Relaxed surfaces of BaOB6 (P4/mmm)

Miller indices refer to the conventional cell with roughly a = 4.2 Å, c = 5.3 Å. A slab's termination, or an adsorbate's site, needn't be the most stable one. Unless it was free, the lattice is the bulk crystal's, which may come from another functional.

A (001) slab (18 B, 3 Ba and 3 O atoms), relaxed in r2SCAN with the first 8 atoms held:
24
Lattice="4.2243 0 0 0 4.2243 0 0 0 29.8206" pbc="T T F"
B 0 0 13.046
B 1.271 0 14.202
B 2.953 0 14.202
B 0 1.271 14.202
B 0 2.953 14.202
B 0 0 15.359
O 0 0 16.775
Ba 2.112 2.112 16.775
B 0 0 8.103
B 1.296 0 9.08
B 2.928 0 9.08
B 0 1.296 9.08
B 0 2.928 9.08
B 0 0 10.198
O 0 0 11.627
Ba 2.112 2.112 11.673
B 0 0 18.192
B 1.266 0 19.353
B 2.959 0 19.353
B 0 1.266 19.353
B 0 2.959 19.353
B 0 0 20.589
Ba 2.112 2.112 21.535
O 0 0 21.988

A (001) slab (36 B, 6 Ba and 6 O atoms), relaxed in r2SCAN with the first 20 atoms held:
48
Lattice="5.974 0 0 0 5.974 0 0 0 31.2369" pbc="T T F"
O 0 0 13.046
Ba 2.987 0 13.046
Ba 0 2.987 13.046
O 2.987 2.987 13.046
B 0 0 14.462
B 2.987 2.987 14.462
B 0.899 0.899 15.618
B 5.075 0.899 15.618
B 2.088 2.088 15.618
B 3.886 2.088 15.618
B 2.088 3.886 15.618
B 3.886 3.886 15.618
B 0.899 5.075 15.618
B 5.075 5.075 15.618
B 0 0 16.775
B 2.987 2.987 16.775
O 0 0 18.191
Ba 2.987 0 18.191
Ba 0 2.987 18.191
O 2.987 2.987 18.191
O 0 0 7.892
Ba 2.987 0 8.271
B 0 0 9.216
B 2.987 2.987 9.357
B 0.905 0.89 10.501
B 5.069 0.89 10.501
B 2.063 2.082 10.47
B 3.911 2.082 10.47
B 2.063 3.892 10.47
B 3.911 3.892 10.47
B 0.905 5.084 10.501
B 5.069 5.084 10.501
B 0 0 11.643
B 2.987 2.987 11.614
B 0 0 19.623
B 2.987 2.987 19.594
B 2.082 2.097 20.735
B 3.892 2.097 20.735
B 2.082 3.877 20.735
B 3.892 3.877 20.735
B 0.924 0.905 20.767
B 5.05 0.905 20.767
B 0.924 5.069 20.767
B 5.05 5.069 20.767
B 0 0 21.88
B 2.987 2.987 22.021
Ba 0 2.987 22.966
O 2.987 2.987 23.344

A (111) slab (24 B, 4 Ba and 4 O atoms), relaxed in r2SCAN with the first 16 atoms held:
32
Lattice="5.974 0 0 2.987 5.9498 0 0 0 24.972" pbc="T T F"
B 5.974 5.45 10.483
B 5.075 3.999 10.68
B 6.873 3.999 10.68
O 2.987 0.726 11.194
Ba 5.974 0.726 11.194
B 2.088 3.402 11.708
B 3.886 3.402 11.708
B 2.987 1.95 11.905
B 2.987 3.951 13.067
B 2.088 2.499 13.264
B 3.886 2.499 13.264
O 2.987 5.176 13.778
Ba 5.974 5.176 13.778
B 5.075 1.902 14.292
B 6.873 1.902 14.292
B 5.974 0.451 14.489
B 5.974 1.043 8.204
O 5.974 2.399 8.32
B 3.777 5.582 8.358
B 8.171 5.582 8.358
Ba 2.987 2.632 8.653
B 5.1 4.961 9.108
B 6.848 4.961 9.108
B 5.974 3.489 9.236
B 5.974 2.412 15.736
B 0.874 0.941 15.864
B 5.1 0.941 15.864
Ba 2.987 3.269 16.319
B 2.197 0.319 16.614
B 3.777 0.319 16.614
O 5.974 3.502 16.652
B 5.974 4.858 16.768

A (112) slab (72 B, 12 Ba and 12 O atoms), relaxed in r2SCAN with the first 36 atoms held:
96
Lattice="5.974 0 0 0 15.7691 0 0 0 27.4963" pbc="T T F"
Ba 0 2.774 11.799
O 2.987 2.774 11.799
Ba 0 10.659 11.799
O 2.987 10.659 11.799
B 0.899 6.035 12.386
B 5.075 6.035 12.386
B 0.899 13.92 12.386
B 5.075 13.92 12.386
B 0 7.471 12.675
B 0 15.356 12.675
B 2.987 3.698 12.872
B 2.987 11.583 12.872
B 2.088 5.134 13.161
B 3.886 5.134 13.161
B 2.088 13.019 13.161
B 3.886 13.019 13.161
O 0 0.511 13.748
Ba 2.987 0.511 13.748
O 0 8.395 13.748
Ba 2.987 8.395 13.748
B 2.088 3.772 14.335
B 3.886 3.772 14.335
B 2.088 11.656 14.335
B 3.886 11.656 14.335
B 2.987 5.208 14.624
B 2.987 13.092 14.624
B 0 1.435 14.821
B 0 9.32 14.821
B 0.899 2.871 15.111
B 5.075 2.871 15.111
B 0.899 10.756 15.111
B 5.075 10.756 15.111
Ba 0 6.132 15.698
O 2.987 6.132 15.698
Ba 0 14.017 15.698
O 2.987 14.017 15.698
O 2.987 15.05 7.991
Ba 0 15.7 8.064
B 0.793 2.691 8.778
B 5.181 2.691 8.778
B 2.987 0.292 8.911
B 0.871 10.805 8.918
B 5.103 10.805 8.918
B 2.987 8.438 9.039
B 0 4.066 9.1
B 0 12.085 9.099
B 2.118 1.817 9.241
B 3.856 1.817 9.241
B 1.99 9.694 9.243
B 3.984 9.694 9.243
O 0 13.455 9.483
O 0 5.33 9.609
Ba 2.987 13.113 9.746
Ba 2.987 5.165 9.941
B 2.087 0.468 10.451
B 3.887 0.468 10.451
B 2.077 8.297 10.463
B 3.897 8.297 10.463
B 2.987 1.874 10.724
B 2.987 9.709 10.737
B 0 13.963 10.843
B 0 6.018 10.86
B 0.892 7.42 11.221
B 5.082 7.42 11.221
B 0.907 15.348 11.246
B 5.067 15.348 11.246
B 0.892 1.487 16.275
B 5.082 1.487 16.275
B 0.907 9.327 16.251
B 5.067 9.327 16.251
B 0 2.888 16.636
B 0 10.712 16.654
B 2.987 7.032 16.772
B 2.987 14.967 16.76
B 2.077 0.609 17.033
B 3.897 0.609 17.033
B 2.087 8.438 17.045
B 3.887 8.438 17.045
Ba 2.987 3.741 17.555
Ba 2.987 11.562 17.75
O 0 3.577 17.887
O 0 11.22 18.013
B 2.118 7.09 18.256
B 3.856 7.09 18.256
B 1.99 14.981 18.253
B 3.984 14.981 18.253
B 0 4.841 18.396
B 0 12.59 18.397
B 2.987 0.468 18.457
B 2.987 8.615 18.585
B 0.871 13.87 18.578
B 5.103 13.87 18.578
B 0.793 6.216 18.718
B 5.181 6.216 18.718
Ba 0 8.976 19.432
O 2.987 9.626 19.506

A (113) slab (42 B, 7 Ba and 7 O atoms), relaxed in r2SCAN with the first 24 atoms held:
56
Lattice="5.974 0 0 2.987 10.3333 0 0 0 25.3166" pbc="T T F"
B 5.974 1.986 10.912
B 2.088 4.373 10.875
B 3.886 4.373 10.875
Ba 2.987 9.024 11.171
O 5.974 9.024 11.171
B 2.987 5.729 11.43
B 5.075 3.342 11.467
B 6.873 3.342 11.467
B 0.899 1.783 12.362
B 5.075 1.783 12.362
B 5.974 9.729 12.399
O 2.987 6.434 12.658
Ba 5.974 6.434 12.658
B 5.974 3.138 12.917
B 2.088 0.752 12.954
B 3.886 0.752 12.954
B 5.075 9.526 13.85
B 6.873 9.526 13.85
B 2.987 7.139 13.887
Ba 2.987 3.844 14.146
O 5.974 3.844 14.146
B 2.987 0.548 14.405
B 3.886 8.495 14.442
B 8.062 8.495 14.442
B 5.974 7.324 8.051
O 2.987 3.652 8.257
B 3.861 9.66 8.333
B 8.087 9.66 8.333
Ba 5.974 4.16 8.433
B 4.984 8.526 8.464
B 6.964 8.526 8.464
B 5.974 0.534 8.766
B 2.987 4.494 9.349
B 5.053 6.938 9.422
B 6.895 6.938 9.422
O 5.974 1.763 9.469
Ba 2.987 1.437 9.623
B 2.1 5.897 9.955
B 3.874 5.897 9.955
B 5.974 8.268 9.955
B 5.974 4.6 15.361
B 2.1 6.971 15.361
B 3.874 6.971 15.361
Ba 5.974 1.098 15.694
O 2.987 0.772 15.848
B 5.053 5.93 15.895
B 6.895 5.93 15.895
B 2.987 8.374 15.968
B 2.987 2 16.55
B 4.984 4.342 16.852
B 6.964 4.342 16.852
Ba 5.974 8.708 16.883
B 2.113 3.208 16.984
B 3.861 3.208 16.984
O 2.987 9.215 17.059
B 5.974 5.544 17.265
